Relaxed structures from a DFT study of Br on N's site in InAl7N8 (Cm)

They can include metastable forms and reference structures, such as a clean host or a free molecule. Learned potentials proposed many of the starting structures, and made any amorphous part.

A periodic cell (Al56BrIn8N63), relaxed in r2SCAN:
128
Lattice="-10.1702 -6.3149 -0.003 10.1702 -6.3149 0.003 0.0301 -6.3149 10.9582" pbc="T T T"
N -2.98 -9.512 -0.001
Al -0.025 -9.479 0.007
N 1.892 -9.452 0.009
Al -5.872 -6.305 0.018
Al 5.049 -6.312 0.03
N 7.006 -6.299 0.013
In -5.02 -3.176 0.036
Br -3.238 -6.217 0.069
N -2.913 -3.09 0.056
Al 2.534 -7.88 0.939
Al 2.53 -4.75 0.938
N -0.598 -1.633 0.931
Al -2.554 -11.09 0.95
Al 2.446 -10.964 0.998
N -0.662 -10.939 0.997
Al -7.712 -7.969 0.993
N -0.626 -8.031 1.021
N -5.838 -7.824 1.039
N 4.401 -7.785 0.987
Al 7.663 -7.811 0.983
N -5.873 -4.784 1.037
N 4.418 -4.844 0.999
N -0.479 -4.646 0.955
Al -2.433 -8.197 1.153
Al -2.172 -4.134 1.448
Al 4.999 -7.838 2.74
N 1.94 -4.719 2.74
Al 4.985 -11.09 2.757
N -3.202 -11.048 2.756
Al -0.065 -11.049 2.764
N 1.843 -11.028 2.785
N -8.322 -7.92 2.752
Al -5.154 -7.886 2.767
N -3.218 -7.9 2.801
Al -0.001 -7.895 2.775
N 1.901 -7.906 2.76
N 6.872 -7.789 2.759
N -3.326 -4.783 2.815
Al 5.034 -4.735 2.755
Al 0.036 -4.65 2.82
Al -0.091 -1.692 2.78
N -1.215 -3.218 2.9
N -0.753 -9.464 3.507
N -5.865 -6.331 3.523
N 4.337 -6.29 3.529
N -0.63 -12.649 3.641
N -0.599 -6.304 3.637
Al 2.421 -12.653 3.655
Al -2.539 -12.616 3.652
Al -7.656 -9.472 3.706
N -5.691 -9.468 3.662
Al -2.642 -9.484 3.703
Al 2.559 -9.466 3.659
N 4.474 -9.46 3.663
Al 7.327 -9.426 3.68
Al -2.521 -6.293 3.656
Al 2.467 -6.294 3.653
In 0.073 -3.162 5.231
Al -0.037 -12.685 5.49
N -2.965 -12.631 5.491
N 1.917 -12.639 5.508
In 5.097 -12.615 5.46
Al -5.18 -9.465 5.525
N -3.185 -9.458 5.516
In -0.007 -9.465 5.463
N 2.103 -9.473 5.481
Al 5.008 -9.469 5.524
N 6.948 -9.467 5.519
N -2.966 -6.303 5.487
Al -0.037 -6.256 5.495
N 1.921 -6.299 5.502
In 5.095 -6.321 5.465
N -7.887 -9.46 5.568
Al -2.512 -14.25 6.371
Al 2.538 -11.061 6.416
Al -7.594 -11.039 6.439
Al -2.543 -11.019 6.387
Al 7.65 -11.032 6.417
Al -2.546 -7.878 6.434
Al 2.525 -7.884 6.404
N -0.652 -14.158 6.468
Al 2.591 -14.202 6.455
N -0.662 -11.178 6.463
N -5.709 -10.966 6.513
N 4.409 -10.94 6.492
N -5.694 -7.967 6.523
N 4.397 -7.996 6.486
N -0.665 -7.757 6.462
N -0.658 -4.784 6.466
N -3.18 -14.242 8.186
Al 0.045 -14.237 8.175
Al 0.034 -11.061 8.191
N 1.932 -11.067 8.228
N -8.271 -11.045 8.234
Al -5.082 -11.031 8.241
N -3.157 -11.009 8.211
Al 5.086 -11.033 8.224
N 7.001 -11.026 8.234
Al 10.158 -11.028 8.188
Al -0.023 -7.867 8.199
N 1.887 -7.887 8.21
Al 5.065 -7.903 8.213
N 1.943 -14.191 8.251
Al 5.113 -14.22 8.258
N -3.144 -7.912 8.262
Al -2.454 -12.636 8.75
N -0.637 -12.652 8.927
Al -7.641 -12.626 9.017
N -5.751 -9.475 9.035
N 4.397 -9.462 8.989
N -0.68 -6.287 8.97
Al -2.481 -15.791 9.114
N -0.572 -15.775 9.139
Al 2.523 -15.781 9.13
N -5.728 -12.631 9.094
Al 2.616 -12.63 9.125
N 4.534 -12.619 9.143
Al 7.595 -12.617 9.125
N -0.546 -9.477 9.103
Al 2.508 -9.47 9.1
Al -2.452 -9.462 9.163
In 0.025 -12.661 10.909
In -10.086 -12.592 10.904
N -7.906 -12.621 10.937
N 2.139 -12.639 10.94
Al 0.057 -9.458 10.936
N 1.975 -9.477 10.939
In 5.098 -9.459 10.953

A periodic cell (Al28BrIn4N31, charge +2), relaxed in HSE06:
64
Lattice="-5.0701 6.3149 5.4776 5.0701 6.3149 -5.4776 -5.1002 6.3149 -5.4806" pbc="T T T"
Al -0.002 11.031 -8.148
N -0.731 9.461 -7.43
Al -2.617 9.432 -7.26
Al -2.499 12.628 -7.301
N -0.591 12.628 -7.293
Al -2.617 15.824 -7.26
N -2.896 6.313 -5.477
Al -0.818 6.313 -5.455
In 0.009 9.442 -5.481
Al -5.1 9.504 -5.465
N -3.185 9.469 -5.458
N 2.116 9.511 -5.468
In -5.072 12.629 -5.491
N -2.972 12.628 -5.481
Al -5.1 15.752 -5.464
N -3.185 15.788 -5.459
Br 1.795 6.312 -5.449
Al -0.041 12.628 -5.442
Al -2.538 11.026 -4.591
Al -2.539 14.231 -4.591
N -5.649 8.014 -4.453
Al -2.631 7.964 -4.457
N -5.759 10.947 -4.48
N -0.668 11.144 -4.487
N -5.759 14.309 -4.479
N -5.651 17.241 -4.452
N -0.761 7.832 -4.434
Al 2.717 8.249 -4.295
N -3.183 11.014 -2.775
Al 0 11.032 -2.756
N -3.184 14.241 -2.775
N -3.188 4.71 -2.663
Al -0.029 4.749 -2.726
N 1.907 4.719 -2.671
Al -5.072 7.91 -2.671
N -3.188 7.918 -2.663
Al -0.029 7.877 -2.725
N 1.908 7.908 -2.672
Al -5.121 11.039 -2.737
Al -5.121 14.217 -2.737
Al -2.452 12.628 -2.252
N -0.697 6.313 -1.96
N -5.8 9.481 -1.953
N -0.633 12.628 -1.983
Al -7.662 12.628 -1.93
N -5.753 12.628 -1.859
Al -2.481 3.148 -1.823
N -0.574 3.151 -1.815
Al -2.585 6.314 -1.815
Al -2.479 9.478 -1.822
N -0.573 9.475 -1.816
N -3.162 6.314 0.017
N -2.955 9.43 0.01
In -5.062 9.5 -0.002
In -10.141 12.627 -0.013
Al -2.531 4.785 0.932
Al -2.531 7.842 0.933
N -5.738 7.797 0.991
Al -7.702 10.977 1.02
N -5.832 11.109 1.043
Al -2.354 10.692 1.183
N -3.178 4.734 2.737
Al -5.071 7.91 2.721
N -3.179 7.893 2.737

A periodic cell (Al28BrIn4N31), relaxed in HSE06:
64
Lattice="-5.0701 6.3149 5.4776 5.0701 6.3149 -5.4776 -5.1002 6.3149 -5.4806" pbc="T T T"
Al 0.023 11.016 -8.144
N -0.69 9.429 -7.428
Al -2.578 9.416 -7.272
Al -2.504 12.64 -7.321
N -0.582 12.618 -7.318
Al -2.837 15.798 -7.293
In 0.08 9.401 -5.469
Al -5.053 9.485 -5.494
N -3.143 9.464 -5.485
In -5.02 12.619 -5.527
N -2.924 12.637 -5.494
N -3.237 15.775 -5.458
Br 1.868 6.372 -5.419
N 2.183 9.495 -5.424
Al -2.509 11.024 -4.621
N -0.643 11.136 -4.554
Al -2.502 14.246 -4.608
N -0.775 7.796 -4.484
N -5.507 7.941 -4.541
Al -2.64 7.93 -4.495
N -5.701 10.96 -4.535
N -5.71 14.249 -4.466
N -5.618 17.249 -4.435
Al 2.947 8.456 -4.044
Al -0.091 7.835 -2.758
N -3.157 11.005 -2.836
Al -0.055 11.038 -2.803
N -3.16 14.24 -2.777
N -3.17 4.679 -2.653
Al -0.018 4.72 -2.746
N 1.926 4.704 -2.656
N 1.778 7.822 -2.684
Al -5.041 7.921 -2.676
N -3.15 7.884 -2.69
Al -5.145 10.892 -2.702
Al -5.089 14.173 -2.738
N -6.267 9.341 -2.57
Al -2.489 12.609 -2.236
N -0.714 6.274 -1.97
N -0.665 12.631 -2.042
Al -7.656 12.605 -1.93
N -5.753 12.583 -1.884
Al -2.45 3.128 -1.789
N -0.551 3.133 -1.831
Al -2.581 6.291 -1.813
Al -2.559 9.476 -1.786
N -0.593 9.468 -1.848
In -4.978 9.544 -0.239
Al -5.095 6.346 0.008
N -3.143 6.314 0.019
Al -0.085 9.417 0.022
N -7.939 12.581 -0.014
Al -5.832 12.559 0.004
N -2.757 9.415 0.095
Al -2.49 4.789 0.946
N -5.701 7.855 0.939
Al -2.486 7.831 0.956
Al -7.684 10.94 1.015
N -5.823 11.051 1.045
Al -2.33 10.746 1.191
N -3.263 4.779 2.72
Al -5.06 7.914 2.674
N -3.162 7.877 2.749
In -5.019 6.255 5.388

A periodic cell (Al28BrIn4N31, charge +1, net moment 1 μB), relaxed in HSE06:
64
Lattice="-5.0701 6.3149 5.4776 5.0701 6.3149 -5.4776 -5.1002 6.3149 -5.4806" pbc="T T T"
Al -0.005 11.037 -8.159
N -0.739 9.463 -7.432
Al -2.623 9.425 -7.256
Al -2.496 12.628 -7.292
N -0.591 12.628 -7.284
Al -2.623 15.831 -7.256
In 0.017 9.447 -5.49
Al -5.098 9.465 -5.462
N -3.175 9.464 -5.451
N 2.12 9.508 -5.473
In -5.07 12.628 -5.485
N -2.969 12.628 -5.472
Al -5.098 15.791 -5.462
N -3.176 15.792 -5.452
N -2.727 6.313 -5.428
Al -0.782 6.313 -5.443
Br 1.813 6.313 -5.444
Al -0.041 12.628 -5.437
Al -2.53 11.021 -4.584
Al -2.53 14.235 -4.584
Al -2.598 7.954 -4.456
N -5.76 10.935 -4.498
N -0.659 11.135 -4.496
N -5.76 14.321 -4.497
N -0.718 7.847 -4.418
N -5.677 8.003 -4.439
N -5.677 17.254 -4.44
Al 2.707 8.249 -4.287
N -3.218 10.991 -2.782
N -3.218 14.265 -2.783
N -3.185 4.713 -2.664
Al -0.023 4.742 -2.71
N 1.906 4.721 -2.655
Al -5.075 7.904 -2.682
N -3.185 7.914 -2.665
Al -0.023 7.884 -2.709
N 1.906 7.906 -2.655
Al -5.142 11.032 -2.749
Al -0.013 11.053 -2.744
Al -5.142 14.225 -2.749
Al -2.537 12.628 -2.281
N -0.756 12.628 -2.083
N -0.697 6.313 -1.954
N -5.809 9.478 -1.954
Al -7.684 12.628 -1.883
N -5.744 12.628 -1.875
Al -2.485 3.149 -1.825
N -0.581 3.147 -1.813
Al -2.587 6.313 -1.815
Al -2.485 9.477 -1.825
N -0.58 9.479 -1.813
N -3.16 6.313 0.016
N -2.95 9.434 0.005
In -5.053 9.495 -0.012
Al -2.53 4.781 0.929
Al -2.531 7.846 0.929
N -5.729 7.806 0.982
Al -7.669 10.987 1.022
N -5.788 11.094 1.06
Al -2.363 10.693 1.191
N -3.175 4.734 2.729
Al -5.083 7.889 2.734
N -3.175 7.892 2.729
In -5.015 6.314 5.388

A periodic cell (Al28BrIn4N31, charge +2), relaxed in DD-RSH-CAM:
64
Lattice="-5.0701 6.3149 5.4776 5.0701 6.3149 -5.4776 -5.1002 6.3149 -5.4806" pbc="T T T"
Al -0.002 11.029 -8.149
N -0.731 9.46 -7.432
Al -2.617 9.431 -7.26
Al -2.498 12.628 -7.302
N -0.59 12.628 -7.293
Al -2.616 15.825 -7.26
N -2.897 6.313 -5.475
Al -0.823 6.313 -5.454
In 0.006 9.442 -5.479
Al -5.1 9.505 -5.463
N -3.184 9.469 -5.458
N 2.118 9.514 -5.466
In -5.074 12.629 -5.492
N -2.97 12.628 -5.483
Al -5.1 15.75 -5.463
N -3.184 15.787 -5.459
Br 1.802 6.312 -5.45
Al -0.041 12.628 -5.44
Al -2.537 11.028 -4.593
Al -2.538 14.229 -4.593
N -5.651 8.02 -4.451
Al -2.63 7.964 -4.457
N -5.759 10.946 -4.479
N -0.668 11.146 -4.485
N -5.76 14.311 -4.478
N -5.653 17.236 -4.45
N -0.765 7.829 -4.433
Al 2.719 8.255 -4.294
N -3.182 11.016 -2.777
Al 0 11.033 -2.757
N -3.182 14.239 -2.777
N -3.188 4.709 -2.663
Al -0.03 4.75 -2.728
N 1.909 4.716 -2.672
Al -5.072 7.912 -2.672
N -3.189 7.918 -2.664
Al -0.03 7.876 -2.726
N 1.909 7.911 -2.673
Al -5.121 11.039 -2.738
Al -5.122 14.218 -2.737
Al -2.449 12.628 -2.256
N -0.697 6.313 -1.963
N -5.8 9.482 -1.955
N -0.633 12.628 -1.988
Al -7.661 12.628 -1.928
N -5.756 12.628 -1.858
Al -2.481 3.148 -1.821
N -0.575 3.152 -1.816
Al -2.585 6.314 -1.817
Al -2.479 9.478 -1.821
N -0.573 9.475 -1.816
N -3.159 6.314 0.017
N -2.953 9.427 0.011
In -5.065 9.5 -0.001
In -10.146 12.627 -0.011
Al -2.529 4.785 0.933
Al -2.529 7.842 0.934
N -5.739 7.795 0.992
Al -7.701 10.976 1.021
N -5.836 11.112 1.044
Al -2.353 10.686 1.184
N -3.178 4.735 2.738
Al -5.071 7.909 2.72
N -3.179 7.892 2.738

A periodic cell (Al28BrIn4N31), relaxed in DD-RSH-CAM:
64
Lattice="-5.0701 6.3149 5.4776 5.0701 6.3149 -5.4776 -5.1002 6.3149 -5.4806" pbc="T T T"
Al 0.024 11.014 -8.145
N -0.69 9.429 -7.429
Al -2.578 9.416 -7.272
Al -2.504 12.639 -7.322
N -0.583 12.617 -7.319
Al -2.833 15.798 -7.294
In 0.077 9.401 -5.467
Al -5.052 9.486 -5.494
N -3.142 9.465 -5.485
In -5.023 12.619 -5.526
N -2.925 12.635 -5.498
N -3.234 15.775 -5.459
Br 1.872 6.365 -5.423
N 2.184 9.498 -5.423
Al -2.506 11.026 -4.623
N -0.643 11.139 -4.551
Al -2.503 14.243 -4.61
N -0.777 7.793 -4.482
N -5.508 7.948 -4.54
Al -2.637 7.931 -4.495
N -5.703 10.958 -4.536
N -5.709 14.253 -4.465
N -5.618 17.244 -4.434
Al 2.95 8.464 -4.041
Al -0.088 7.834 -2.76
N -3.155 11.008 -2.839
Al -0.053 11.04 -2.803
N -3.16 14.237 -2.778
N -3.171 4.679 -2.653
Al -0.021 4.722 -2.746
N 1.926 4.701 -2.659
N 1.781 7.826 -2.683
Al -5.042 7.92 -2.68
N -3.153 7.884 -2.692
Al -5.147 10.893 -2.706
Al -5.091 14.174 -2.738
N -6.265 9.341 -2.566
Al -2.484 12.608 -2.242
N -0.714 6.277 -1.971
N -0.663 12.629 -2.043
Al -7.659 12.606 -1.93
N -5.76 12.585 -1.883
Al -2.45 3.128 -1.787
N -0.551 3.133 -1.832
Al -2.58 6.292 -1.816
Al -2.559 9.476 -1.786
N -0.594 9.467 -1.848
In -4.979 9.543 -0.226
Al -5.095 6.345 0.008
N -3.14 6.315 0.018
Al -0.082 9.417 0.023
N -7.94 12.582 -0.014
Al -5.84 12.56 0.005
N -2.758 9.413 0.095
Al -2.49 4.789 0.944
N -5.703 7.848 0.944
Al -2.483 7.831 0.955
Al -7.684 10.941 1.015
N -5.828 11.057 1.047
Al -2.326 10.738 1.192
N -3.263 4.779 2.721
Al -5.061 7.911 2.676
N -3.163 7.877 2.747
In -5.024 6.258 5.394

A periodic cell (Al28BrIn4N31, charge +1, net moment 1 μB), relaxed in DD-RSH-CAM:
64
Lattice="-5.0701 6.3149 5.4776 5.0701 6.3149 -5.4776 -5.1002 6.3149 -5.4806" pbc="T T T"
Al -0.006 11.035 -8.16
N -0.738 9.461 -7.433
Al -2.622 9.424 -7.256
Al -2.496 12.628 -7.293
N -0.591 12.628 -7.285
Al -2.621 15.832 -7.256
In 0.014 9.447 -5.487
Al -5.097 9.469 -5.461
N -3.174 9.465 -5.452
N 2.121 9.511 -5.472
In -5.072 12.628 -5.486
N -2.967 12.628 -5.474
Al -5.098 15.787 -5.461
N -3.174 15.792 -5.452
N -2.734 6.313 -5.428
Al -0.793 6.313 -5.441
Br 1.817 6.313 -5.443
Al -0.04 12.628 -5.437
Al -2.529 11.023 -4.586
Al -2.529 14.233 -4.586
Al -2.598 7.954 -4.456
N -5.76 10.935 -4.495
N -0.66 11.139 -4.494
N -5.76 14.321 -4.495
N -0.723 7.844 -4.417
N -5.678 8.009 -4.438
N -5.678 17.247 -4.438
Al 2.708 8.255 -4.286
Al -5.14 11.032 -2.75
N -3.215 10.995 -2.784
N -3.215 14.261 -2.784
N -3.186 4.712 -2.665
Al -0.024 4.743 -2.713
N 1.907 4.718 -2.657
Al -5.076 7.906 -2.682
N -3.186 7.915 -2.665
Al -0.024 7.883 -2.712
N 1.907 7.909 -2.657
Al -0.012 11.053 -2.745
Al -5.141 14.225 -2.75
Al -2.531 12.628 -2.282
N -0.752 12.628 -2.081
N -0.698 6.313 -1.958
N -5.808 9.48 -1.956
Al -7.683 12.628 -1.883
N -5.747 12.628 -1.874
Al -2.486 3.149 -1.824
N -0.582 3.148 -1.814
Al -2.586 6.313 -1.817
Al -2.485 9.477 -1.824
N -0.581 9.479 -1.814
N -3.157 6.313 0.015
N -2.949 9.431 0.006
In -5.056 9.494 -0.009
Al -2.529 4.782 0.929
Al -2.529 7.845 0.929
N -5.73 7.802 0.983
Al -7.669 10.987 1.022
N -5.793 11.098 1.06
Al -2.362 10.686 1.192
N -3.174 4.734 2.729
Al -5.082 7.888 2.733
N -3.175 7.892 2.729
In -5.024 6.314 5.395
